Relaxed structures from a DFT study of interstitial H near the interface of nitrided SiO2 on the polar faces of 4H-SiC

They can include metastable forms and reference structures, such as a clean host or a free molecule. Learned potentials proposed many of the starting structures, and made any amorphous part.

A periodic cell (C83H4N13O62Si122, charge -1), relaxed in r2SCAN:
284
Lattice="11.0972 0 0 -0.4268 11.089 0 -0.4669 -0.38 26.8402" pbc="T T T"
C 7.984 0.733 0.559
C 2.017 2.08 0.726
C 3.276 7.297 0.702
C 0.171 7.979 0.678
C 10.118 2.974 0.794
C 6.325 6.532 0.776
N 4.999 1.404 0.931
C 1.201 5.087 0.863
N 8.362 8.814 0.894
N 5.396 9.592 0.872
N 10.536 11 0.911
N 7.084 3.635 0.981
N 4.183 4.309 0.989
N 9.232 5.854 1.01
N 2.442 10.279 0.951
Si 9.722 1.168 1.314
Si 5.015 7.874 1.281
Si 1.98 8.575 1.309
Si 10.032 9.32 1.306
Si 7.095 10.039 1.259
Si 1.57 0.351 1.372
Si 6.676 1.929 1.352
Si 3.749 2.612 1.367
Si 0.753 3.36 1.422
Si 8.765 4.164 1.43
Si 2.931 5.537 1.437
Si 8.034 7.104 1.411
Si 4.131 10.785 1.363
Si 5.83 4.8 1.453
Si -0.174 6.279 1.458
C 9.678 1.165 3.219
C 6.703 1.885 3.247
C 4.986 7.8 3.201
C 1.982 8.522 3.219
C 10.115 9.269 3.218
C 7.121 10.058 3.191
C 1.571 0.405 3.259
C 3.705 2.616 3.265
C 0.738 3.362 3.293
C 8.823 4.118 3.3
C 5.847 4.852 3.316
C 2.872 5.587 3.303
C -0.129 6.317 3.314
C 7.971 7.086 3.285
C 4.135 10.761 3.252
Si 8.83 10.518 3.85
Si 6.269 0.169 3.881
Si 3.281 0.896 3.896
Si 0.294 1.634 3.888
Si 8.4 2.383 3.892
Si 5.419 3.114 3.905
Si 2.446 3.854 3.917
Si 10.54 4.591 3.921
Si 7.549 5.357 3.926
Si 4.574 6.09 3.909
Si 1.582 6.814 3.905
Si 9.682 7.567 3.907
Si 6.691 8.327 3.863
Si 3.701 9.032 3.86
Si 0.715 9.764 3.873
C 6.272 0.168 5.782
C 3.286 0.903 5.789
C 0.297 1.639 5.78
C 8.408 2.383 5.785
C 5.427 3.122 5.793
C 2.443 3.863 5.8
C 10.545 4.6 5.801
C 7.553 5.355 5.806
C 4.575 6.094 5.796
C 1.582 6.822 5.797
C 9.684 7.567 5.793
C 6.69 8.313 5.772
C 3.705 9.033 5.771
C 0.723 9.765 5.772
C 8.832 10.512 5.756
Si 1.578 0.401 6.398
Si 9.686 1.142 6.395
Si 6.703 1.89 6.417
Si 3.723 2.63 6.413
Si 0.732 3.367 6.409
Si 8.83 4.116 6.407
Si 5.848 4.855 6.423
Si 2.871 5.594 6.416
Si -0.132 6.335 6.411
Si 7.975 7.081 6.419
Si 4.99 7.815 6.417
Si 2.004 8.543 6.421
Si 10.114 9.289 6.41
Si 7.125 10.03 6.406
Si 4.137 10.759 6.411
C 1.583 0.399 8.277
C 9.689 1.139 8.273
C 6.706 1.897 8.305
C 3.731 2.638 8.29
C 0.735 3.373 8.289
C 8.827 4.125 8.279
C 5.846 4.856 8.31
C 2.876 5.596 8.294
C -0.134 6.343 8.287
C 7.98 7.08 8.311
C 4.991 7.812 8.309
C 2.005 8.545 8.319
C 10.118 9.294 8.303
C 7.126 10.028 8.299
C 4.139 10.76 8.307
Si -0.116 -0.072 8.934
Si 7.986 0.663 8.933
Si 4.996 1.401 8.937
Si 2.032 2.114 8.889
Si 10.093 2.874 8.868
Si 7.131 3.628 8.937
Si 1.163 5.132 8.895
Si 9.268 5.842 8.935
Si 6.272 6.582 8.947
Si 8.412 8.807 8.941
Si 5.42 9.529 8.947
Si 4.143 4.362 8.951
Si 3.288 7.314 8.959
Si 0.291 8.056 8.953
Si 2.43 10.27 8.954
C 2.044 2.107 10.747
C 10.089 2.876 10.715
C -0.106 -0.061 10.837
C 7.991 0.67 10.826
C 4.994 1.404 10.828
C 7.141 3.636 10.828
C 1.166 5.148 10.756
C 9.274 5.843 10.835
C 6.278 6.582 10.841
C 8.417 8.817 10.833
C 5.418 9.52 10.845
C 4.149 4.367 10.858
C 3.282 7.308 10.863
C 0.281 8.056 10.859
C 2.428 10.268 10.863
Si 0.734 3.375 11.159
Si 9.714 1.183 11.434
Si 6.702 1.91 11.438
Si 8.869 4.108 11.441
Si 7.993 7.088 11.447
Si 1.593 0.433 11.505
Si 3.705 2.637 11.464
Si 5.869 4.86 11.486
Si 2.847 5.579 11.5
Si -0.12 6.318 11.504
Si 4.989 7.788 11.5
Si 1.986 8.535 11.491
Si 10.121 9.317 11.482
Si 7.124 10.037 11.459
Si 4.146 10.765 11.463
C 0.737 3.375 12.882
C 9.733 1.214 13.323
C 6.691 1.923 13.3
C 8.001 7.103 13.309
C 7.121 10.049 13.343
C 4.152 10.754 13.347
C 3.691 2.648 13.367
C 8.909 4.1 13.353
C 5.911 4.87 13.398
C 2.829 5.544 13.435
C 4.972 7.761 13.419
C 1.971 8.529 13.366
C 10.118 9.352 13.388
C 1.599 0.458 13.488
C -0.126 6.3 13.458
Si 0.365 1.881 13.902
Si 8.414 2.409 13.905
Si 2.217 3.777 13.899
Si -0.367 4.43 13.92
Si 7.671 5.378 13.941
Si 3.686 9.027 13.925
Si 8.817 10.598 13.943
Si 6.273 0.201 13.952
Si 3.343 0.923 14.006
Si 5.426 3.161 13.985
Si 9.673 7.632 13.992
Si 6.701 8.305 13.981
Si 4.557 5.998 14.072
Si 1.573 6.782 14.104
Si 0.723 9.787 14.077
C 0.74 3.334 15.204
O 8.41 2.264 15.539
O 7.975 5.515 15.546
H 6.704 8.306 15.461
O 3.487 9.015 15.537
O 3.659 0.985 15.627
O 8.59 10.802 15.575
N 6.344 0.456 15.694
N 5.374 3.117 15.732
O 4.57 5.7 15.708
N 9.472 7.853 15.702
N 0.737 9.493 15.815
N 1.654 6.86 15.862
Si 7.97 0.831 16.186
Si 5.077 1.485 16.293
H 0.724 3.311 16.293
Si 2.145 8.498 16.306
Si 9.008 6.368 16.471
O 10.403 5.524 16.647
Si 5.023 4.493 16.731
Si -0.623 8.857 16.719
Si 0.641 6.325 17.214
O 6.204 5.066 17.671
O 0.062 7.775 17.705
O 8.057 1.012 17.758
O 3.92 3.946 17.826
O 8.265 6.709 17.839
O 2.666 8.48 17.797
O 4.93 1.546 17.904
O 9.769 9.753 17.87
O 1.144 5.772 18.63
Si 6.946 6.161 18.6
Si 3.962 2.587 18.728
O 6.147 10.153 18.659
O 2.483 1.966 18.83
O 5.972 7.433 18.829
O 0.243 0.699 18.9
Si 7.591 0.249 19.1
O 2.056 10.414 19.331
Si 9.996 10.505 19.293
Si 2.557 8.852 19.365
Si 1.738 0.738 19.54
Si 5.632 8.857 19.515
O 8.939 -0.278 19.813
O 7.459 5.456 19.948
O 4.089 8.943 19.897
O 10.179 5.335 20.004
O 7.04 1.345 20.14
Si 0.481 6.466 20.079
O 1.732 7.765 20.144
O 4.492 2.744 20.236
H -0.515 7.526 20.305
Si 8.828 4.926 20.696
O -0.372 9.926 20.659
O 8.777 3.287 20.774
O 6.486 9.023 20.851
O 1.563 0.912 21.162
Si 7.693 2.252 21.329
O 1.116 5.696 21.413
Si 4.967 2.474 21.753
Si 0.742 -0.309 21.874
O 6.446 3.102 21.935
O 5.176 0.913 22.171
O 8.599 5.442 22.242
Si 6.843 9.024 22.389
O 8.303 1.283 22.478
O 8.279 9.73 22.547
O 3.885 3.098 22.754
O 6.959 7.51 22.826
O 1.347 9.962 22.829
O -0.395 0.284 22.862
Si 1.259 5.773 22.978
Si 9.137 0.067 23.139
O 5.706 9.798 23.249
Si 7.679 6.176 23.322
O 2.407 6.821 23.442
Si 5.387 0.104 23.555
O 1.734 4.343 23.584
O 6.405 5.292 23.804
O -0.084 6.206 23.764
Si 3.102 3.643 24.039
O 3.906 -0.076 24.126
Si 2.072 10.264 24.248
O 8.581 6.587 24.61
O 8.763 -0.043 24.731
O 6.235 0.853 24.738
O 4.614 7.222 24.697
O 4.107 4.63 24.834
Si 3.002 7.411 24.797
Si 5.281 5.734 24.86
Si 10.053 6.11 25.042
O 2.437 8.895 25.01
O 2.642 2.472 25.056
O 1.539 0.097 25.171
O -0.044 2.187 25.23
O 8.297 2.373 25.314
O 9.923 4.521 25.447
Si 7.662 0.863 25.513
Si 1.417 1.629 25.688
Si 9.736 2.953 25.807
O 2.549 6.599 26.145
O -0.406 7.197 26.112
O 6.111 5.807 26.247
H 0.781 4.722 26.612

A periodic cell (C83H4N13O62Si122, net moment 1 μB), relaxed in r2SCAN:
284
Lattice="11.0972 0 0 -0.4268 11.089 0 -0.4669 -0.38 26.8402" pbc="T T T"
C 7.987 0.702 0.545
C 2.028 2.058 0.716
C 3.288 7.288 0.696
C 0.21 7.947 0.687
C 10.131 2.939 0.798
C 6.342 6.515 0.757
N 5.006 1.377 0.926
C 1.217 5.057 0.866
N 8.375 8.786 0.888
N 5.406 9.566 0.868
N 2.451 10.249 0.943
N 10.544 10.97 0.899
N 7.096 3.607 0.972
N 4.194 4.284 0.974
N 9.251 5.823 1.007
Si 9.73 1.135 1.31
Si 5.029 7.853 1.282
Si 1.995 8.55 1.334
Si 10.047 9.288 1.297
Si 7.105 10.007 1.256
Si 1.578 0.324 1.363
Si 6.682 1.902 1.353
Si 3.759 2.588 1.365
Si 0.765 3.331 1.427
Si 8.778 4.135 1.432
Si 5.843 4.776 1.437
Si 2.946 5.514 1.428
Si 8.05 7.075 1.405
Si 4.14 10.757 1.363
Si -0.157 6.249 1.467
C 9.684 1.133 3.215
C 6.711 1.856 3.244
C 4.994 7.772 3.2
C 1.993 8.496 3.231
C 10.126 9.238 3.211
C 7.129 10.028 3.186
C 1.579 0.377 3.252
C 3.713 2.591 3.261
C 0.746 3.333 3.294
C 8.832 4.087 3.3
C 5.857 4.827 3.303
C 2.883 5.563 3.296
C -0.119 6.287 3.318
C 7.981 7.056 3.28
C 4.143 10.733 3.251
Si 8.838 10.486 3.847
Si 6.277 0.139 3.879
Si 3.288 0.869 3.893
Si 0.3 1.604 3.886
Si 8.408 2.352 3.89
Si 5.427 3.089 3.9
Si 2.454 3.828 3.914
Si 10.548 4.561 3.923
Si 7.557 5.328 3.923
Si 4.584 6.062 3.906
Si 1.592 6.786 3.909
Si 9.691 7.538 3.906
Si 6.7 8.297 3.861
Si 3.711 9.005 3.865
Si 0.722 9.738 3.875
C 6.276 0.137 5.782
C 3.29 0.873 5.788
C 0.3 1.607 5.779
C 8.412 2.35 5.784
C 5.432 3.093 5.79
C 2.448 3.834 5.798
C 10.549 4.569 5.803
C 7.558 5.324 5.804
C 4.58 6.063 5.794
C 1.588 6.79 5.799
C 9.689 7.537 5.793
C 6.695 8.282 5.771
C 3.711 9.003 5.774
C 0.727 9.736 5.774
C 8.836 10.479 5.755
Si 1.581 0.37 6.399
Si 9.69 1.109 6.394
Si 6.707 1.859 6.416
Si 3.728 2.6 6.412
Si 0.736 3.335 6.409
Si 8.833 4.084 6.407
Si 5.852 4.823 6.421
Si 2.876 5.563 6.416
Si -0.128 6.304 6.411
Si 7.979 7.05 6.418
Si 4.995 7.784 6.417
Si 2.008 8.513 6.421
Si 10.117 9.258 6.411
Si 7.129 9.998 6.405
Si 4.141 10.729 6.412
C 1.584 0.366 8.28
C 9.69 1.105 8.275
C 6.706 1.863 8.307
C 3.733 2.604 8.291
C 0.736 3.337 8.291
C 8.828 4.089 8.281
C 5.848 4.822 8.311
C 2.878 5.563 8.296
C -0.133 6.309 8.289
C 7.981 7.046 8.312
C 4.992 7.778 8.311
C 2.006 8.512 8.321
C 10.119 9.261 8.306
C 7.127 9.995 8.301
C 4.139 10.728 8.311
Si -0.117 -0.104 8.935
Si 7.986 0.63 8.935
Si 4.997 1.367 8.94
Si 2.034 2.08 8.89
Si 10.093 2.839 8.869
Si 7.131 3.594 8.937
Si 4.144 4.328 8.95
Si 1.163 5.096 8.893
Si 9.268 5.806 8.934
Si 6.272 6.548 8.945
Si 8.412 8.773 8.941
Si 5.42 9.496 8.947
Si 3.288 7.28 8.958
Si 0.292 8.023 8.953
Si 2.43 10.236 8.955
C 10.086 2.838 10.72
C -0.11 -0.095 10.842
C 7.988 0.635 10.834
C 4.992 1.368 10.837
C 2.044 2.07 10.752
C 7.137 3.599 10.833
C 1.164 5.108 10.756
C 9.271 5.803 10.838
C 6.274 6.547 10.843
C 8.414 8.781 10.836
C 5.413 9.486 10.849
C 4.146 4.33 10.86
C 3.279 7.273 10.867
C 0.279 8.02 10.863
C 2.423 10.231 10.868
Si 0.732 3.336 11.159
Si 9.709 1.146 11.442
Si 6.699 1.875 11.446
Si 8.865 4.066 11.443
Si 7.989 7.05 11.442
Si 1.589 0.397 11.506
Si 3.704 2.602 11.467
Si 5.864 4.824 11.483
Si 2.844 5.543 11.495
Si -0.121 6.279 11.494
Si 4.985 7.754 11.498
Si 1.984 8.498 11.493
Si 10.117 9.283 11.481
Si 7.119 10.001 11.46
Si 4.139 10.728 11.467
C 0.733 3.331 12.884
C 9.725 1.173 13.342
C 6.683 1.886 13.316
C 7.997 7.061 13.308
C 7.109 10.011 13.348
C 3.688 2.613 13.378
C 8.9 4.052 13.364
C 5.903 4.834 13.399
C 2.824 5.506 13.436
C 4.967 7.726 13.422
C 1.966 8.49 13.379
C 10.11 9.315 13.392
C 4.135 10.715 13.359
C 1.591 0.419 13.5
C -0.129 6.256 13.451
Si 0.357 1.841 13.908
Si 8.405 2.361 13.934
Si 2.212 3.739 13.899
Si -0.375 4.386 13.91
Si 7.662 5.333 13.932
Si 3.682 8.988 13.937
Si 6.254 0.162 13.953
Si 3.333 0.891 14.016
Si 5.422 3.13 13.996
Si 9.675 7.587 13.965
Si 6.697 8.266 13.979
Si 8.803 10.556 13.953
Si 4.551 5.966 14.063
Si 1.567 6.738 14.091
Si 0.715 9.748 14.078
C 0.734 3.302 15.206
O 7.954 5.455 15.548
H 6.71 8.259 15.461
O 3.637 0.972 15.642
O 8.387 2.193 15.575
O 3.485 8.953 15.562
O 8.553 10.74 15.59
N 6.299 0.411 15.698
O 4.553 5.685 15.705
N 9.502 7.782 15.679
N 5.376 3.106 15.758
N 0.73 9.438 15.829
N 1.634 6.808 15.872
Si 7.92 0.755 16.203
Si 5.057 1.467 16.303
H 0.719 3.277 16.295
Si 2.13 8.452 16.302
Si 8.99 6.324 16.44
Si 5.015 4.499 16.738
O 10.364 5.451 16.708
Si -0.628 8.785 16.71
Si 0.614 6.267 17.186
O 6.131 5.17 17.716
O 0.025 7.693 17.736
O 7.907 0.866 17.782
O 3.921 3.938 17.84
O 8.231 6.769 17.766
O 2.583 8.444 17.831
O 9.748 9.701 17.837
O 4.911 1.521 17.922
Si 6.884 6.339 18.536
O 1.172 5.665 18.609
O 5.966 7.663 18.713
O 0.31 0.648 18.811
Si 4.006 2.598 18.764
O 2.524 2.001 18.983
Si 10.021 10.487 19.22
Si 7.628 0.396 19.293
Si 2.471 8.862 19.373
O 6.062 10.324 19.355
O 2.096 10.434 19.409
Si 1.733 0.749 19.582
O 9.036 -0.168 19.81
Si 5.544 8.825 19.762
O 7.442 5.778 19.938
Si 0.695 6.373 20.031
O 3.953 8.773 19.996
O 7.389 1.745 20.145
O 10.156 6.191 20.122
O 1.434 7.84 20.102
H 8.615 8.304 20.13
O 4.636 2.819 20.227
O -0.365 9.819 20.557
Si 8.813 5.508 20.76
O 8.937 3.881 20.885
O 1.403 0.882 21.178
O 6.193 8.424 21.181
Si 7.916 2.706 21.353
O 1.209 5.649 21.392
Si 5.132 2.619 21.75
Si 0.209 10.68 21.832
O 6.551 3.387 21.925
O 5.439 1.073 22.157
O 8.573 6.139 22.22
O 7.595 10.405 22.151
O 8.644 1.819 22.5
Si 6.599 9.197 22.523
O 10.52 0.028 22.782
O 3.984 3.118 22.757
O 1.269 9.912 22.792
Si 8.963 0.311 22.999
Si 1.299 5.78 22.997
O 5.316 9.816 23.278
O 2.352 6.921 23.443
Si 5.279 0.246 23.541
Si 7.731 6.605 23.496
O 7.339 8.159 23.471
O 1.832 4.372 23.555
O 6.397 5.701 23.666
O -0.095 6.127 23.728
O 3.717 0.233 23.87
Si 3.186 3.66 24.043
Si 2.038 10.359 24.155
O 8.604 -0.002 24.565
O 4.593 7.317 24.695
O 6.133 0.885 24.784
O 4.201 4.679 24.784
Si 5.299 5.86 24.83
O 8.638 6.522 24.811
Si 2.995 7.525 24.789
O 2.577 9.06 24.926
O 1.506 0.128 25.125
O 2.651 2.531 25.072
Si 10.132 6.047 25.092
O -0.051 2.153 25.207
O 8.276 2.362 25.344
Si 7.598 0.865 25.512
O 9.991 4.464 25.459
Si 1.425 1.649 25.681
Si 9.738 2.907 25.819
O 2.528 6.704 26.119
O -0.285 7.143 26.116
O 6.134 5.863 26.207
H 0.795 4.683 26.616

A periodic cell (C83H4N13O62Si122, charge +1), relaxed in r2SCAN:
284
Lattice="11.0972 0 0 -0.4268 11.089 0 -0.4669 -0.38 26.8402" pbc="T T T"
C 7.983 0.694 0.55
C 2.024 2.058 0.71
C 3.284 7.288 0.692
C 0.207 7.948 0.702
C 10.124 2.934 0.801
C 6.335 6.517 0.754
N 5.003 1.376 0.923
C 1.21 5.057 0.865
N 8.373 8.784 0.89
N 5.403 9.563 0.868
N 2.448 10.248 0.94
N 10.541 10.969 0.9
N 7.093 3.607 0.971
N 4.191 4.283 0.969
N 9.25 5.824 1.008
Si 9.727 1.131 1.315
Si 5.024 7.852 1.286
Si 1.993 8.55 1.336
Si 10.043 9.288 1.303
Si 7.101 10.003 1.26
Si 1.575 0.323 1.362
Si 6.678 1.901 1.353
Si 3.756 2.587 1.362
Si 0.76 3.33 1.427
Si 8.774 4.134 1.435
Si 5.84 4.775 1.435
Si 2.942 5.513 1.425
Si 8.046 7.075 1.405
Si 4.137 10.757 1.363
Si -0.16 6.249 1.477
C 9.681 1.131 3.218
C 6.708 1.855 3.244
C 4.991 7.772 3.202
C 1.992 8.496 3.232
C 10.123 9.238 3.216
C 7.127 10.027 3.189
C 1.577 0.377 3.251
C 3.711 2.59 3.259
C 0.744 3.332 3.294
C 8.829 4.087 3.302
C 5.854 4.827 3.302
C 2.88 5.563 3.294
C -0.121 6.285 3.325
C 7.977 7.055 3.28
C 4.141 10.732 3.251
Si 8.835 10.485 3.85
Si 6.275 0.139 3.879
Si 3.286 0.868 3.892
Si 0.298 1.603 3.886
Si 8.405 2.351 3.891
Si 5.425 3.088 3.898
Si 2.452 3.828 3.913
Si 10.546 4.559 3.925
Si 7.555 5.327 3.923
Si 4.581 6.061 3.905
Si 1.59 6.785 3.91
Si 9.687 7.537 3.908
Si 6.697 8.296 3.862
Si 3.709 9.005 3.866
Si 0.721 9.737 3.875
C 6.275 0.137 5.783
C 3.289 0.872 5.788
C 0.3 1.606 5.78
C 8.411 2.35 5.786
C 5.431 3.092 5.79
C 2.446 3.833 5.799
C 10.548 4.567 5.806
C 7.556 5.323 5.805
C 4.579 6.062 5.795
C 1.587 6.79 5.801
C 9.687 7.536 5.796
C 6.694 8.281 5.773
C 3.71 9.003 5.776
C 0.726 9.735 5.775
C 8.835 10.479 5.758
Si 1.581 0.369 6.397
Si 9.689 1.109 6.394
Si 6.706 1.859 6.414
Si 3.727 2.599 6.409
Si 0.735 3.334 6.408
Si 8.832 4.083 6.407
Si 5.851 4.823 6.42
Si 2.875 5.562 6.414
Si -0.128 6.303 6.41
Si 7.978 7.049 6.417
Si 4.994 7.783 6.416
Si 2.007 8.512 6.42
Si 10.117 9.257 6.41
Si 7.128 9.998 6.405
Si 4.141 10.728 6.41
C 1.585 0.365 8.282
C 9.69 1.105 8.277
C 6.707 1.863 8.309
C 3.733 2.603 8.292
C 0.736 3.337 8.294
C 8.828 4.089 8.284
C 5.848 4.822 8.313
C 2.878 5.562 8.298
C -0.133 6.309 8.292
C 7.981 7.045 8.315
C 4.993 7.778 8.313
C 2.006 8.512 8.323
C 10.119 9.26 8.309
C 7.127 9.995 8.304
C 4.14 10.727 8.312
Si -0.116 -0.105 8.933
Si 7.987 0.629 8.933
Si 4.998 1.367 8.937
Si 2.035 2.079 8.887
Si 10.093 2.839 8.869
Si 7.131 3.593 8.935
Si 4.145 4.327 8.946
Si 1.164 5.096 8.891
Si 9.268 5.806 8.932
Si 6.272 6.547 8.943
Si 8.412 8.773 8.939
Si 5.421 9.496 8.945
Si 3.288 7.28 8.955
Si 0.293 8.023 8.95
Si 2.431 10.236 8.952
C 10.086 2.839 10.724
C -0.108 -0.095 10.845
C 7.99 0.635 10.836
C 4.994 1.368 10.838
C 2.046 2.07 10.753
C 7.139 3.599 10.837
C 1.166 5.108 10.758
C 9.272 5.804 10.842
C 6.275 6.547 10.846
C 8.415 8.78 10.841
C 4.148 4.329 10.862
C 3.28 7.273 10.869
C 0.281 8.02 10.867
C 5.415 9.486 10.852
C 2.426 10.231 10.87
Si 0.734 3.335 11.154
Si 9.71 1.146 11.438
Si 6.701 1.873 11.443
Si 8.866 4.067 11.441
Si 7.989 7.049 11.439
Si 1.592 0.396 11.501
Si 3.706 2.6 11.463
Si 5.866 4.824 11.479
Si 2.847 5.542 11.49
Si -0.119 6.279 11.487
Si 4.987 7.755 11.494
Si 1.987 8.499 11.489
Si 10.118 9.283 11.475
Si 7.12 10.002 11.457
Si 4.142 10.73 11.463
C 0.739 3.328 12.881
C 9.728 1.174 13.343
C 6.688 1.886 13.318
C 7.996 7.058 13.316
C 3.691 2.612 13.379
C 8.902 4.058 13.377
C 5.905 4.835 13.406
C 2.829 5.505 13.438
C 4.969 7.727 13.425
C 1.971 8.492 13.385
C 10.111 9.315 13.396
C 7.113 10.012 13.352
C 4.141 10.718 13.36
C 1.595 0.418 13.504
C -0.126 6.258 13.459
Si 0.362 1.838 13.906
Si 8.409 2.36 13.932
Si 2.218 3.735 13.896
Si -0.365 4.379 13.903
Si 7.656 5.332 13.929
Si 9.675 7.589 13.947
Si 3.69 8.994 13.934
Si 6.259 0.163 13.952
Si 3.337 0.89 14.016
Si 5.424 3.126 13.989
Si 6.697 8.27 13.979
Si 8.806 10.56 13.952
Si 4.553 5.97 14.059
Si 1.576 6.739 14.079
Si 0.715 9.75 14.07
C 0.744 3.296 15.203
H 6.712 8.258 15.463
O 3.645 0.971 15.646
O 8.395 2.197 15.576
O 7.943 5.466 15.581
O 3.499 8.967 15.567
O 8.566 10.737 15.597
N 6.311 0.409 15.703
O 4.564 5.692 15.712
N 9.494 7.767 15.687
N 5.383 3.104 15.758
N 0.726 9.428 15.831
N 1.659 6.814 15.872
Si 7.933 0.758 16.201
Si 5.067 1.461 16.302
H 0.729 3.265 16.292
Si 2.142 8.466 16.286
Si 9.083 6.267 16.361
Si 5.019 4.491 16.72
O 10.426 5.405 16.682
Si -0.62 8.776 16.708
Si 0.668 6.253 17.172
O 6.177 5.189 17.683
O -0.016 7.639 17.734
O 7.936 0.884 17.781
O 2.536 8.462 17.829
O 4.926 1.524 17.922
O 3.963 3.956 17.865
O 8.422 6.6 17.894
O 9.733 9.643 17.859
O 1.161 5.657 18.622
Si 6.856 6.299 18.586
H 9.136 6.642 18.613
O 6.107 7.713 18.651
O 0.368 0.584 18.769
Si 4.03 2.597 18.774
O 2.548 1.998 18.996
Si 10.043 10.468 19.217
Si 7.66 0.413 19.289
O 6.077 10.351 19.337
Si 2.502 8.86 19.376
O 2.173 10.435 19.479
Si 1.764 0.736 19.588
Si 5.598 8.846 19.732
O 9.057 -0.182 19.801
O 4.01 8.695 19.926
O 7.424 5.787 19.986
O 10.05 6.256 19.998
Si 0.659 6.407 20.012
O 7.435 1.759 20.149
O 1.449 7.839 20.097
O 4.674 2.831 20.225
O -0.357 9.791 20.552
Si 8.798 5.503 20.823
O 8.954 3.893 20.915
O 6.272 8.425 21.129
O 1.37 0.883 21.165
Si 7.936 2.696 21.383
O 1.033 5.681 21.401
Si 5.147 2.621 21.756
Si 0.21 10.666 21.83
O 6.571 3.389 21.933
O 5.459 1.076 22.148
O 7.591 10.425 22.149
O 8.601 6.178 22.249
O 8.676 1.819 22.518
Si 6.606 9.202 22.5
O 3.987 3.114 22.744
O 10.521 -0.003 22.781
O 1.284 9.91 22.774
Si 8.973 0.302 23.019
Si 1.249 5.787 23.008
O 5.287 9.798 23.203
O 2.306 6.93 23.428
Si 5.28 0.23 23.522
O 1.83 4.372 23.485
Si 7.726 6.624 23.531
O 7.335 8.174 23.465
O 6.401 5.708 23.66
O 3.719 0.236 23.849
O -0.127 6.112 23.765
Si 3.171 3.663 24.02
Si 2.04 10.364 24.147
O 8.616 -0.022 24.577
O 4.573 7.314 24.635
O 6.143 0.834 24.769
O 4.186 4.684 24.756
Si 5.282 5.865 24.816
O 8.622 6.543 24.846
Si 2.979 7.525 24.772
O 2.576 9.063 24.914
O 2.625 2.546 25.049
O 1.503 0.135 25.105
Si 10.107 6.039 25.134
O -0.067 2.151 25.202
O 8.263 2.341 25.343
Si 7.597 0.84 25.522
O 9.952 4.454 25.466
Si 1.413 1.653 25.676
Si 9.721 2.894 25.826
O 2.535 6.705 26.108
O -0.289 7.138 26.134
O 6.107 5.88 26.196
H 0.787 4.683 26.615
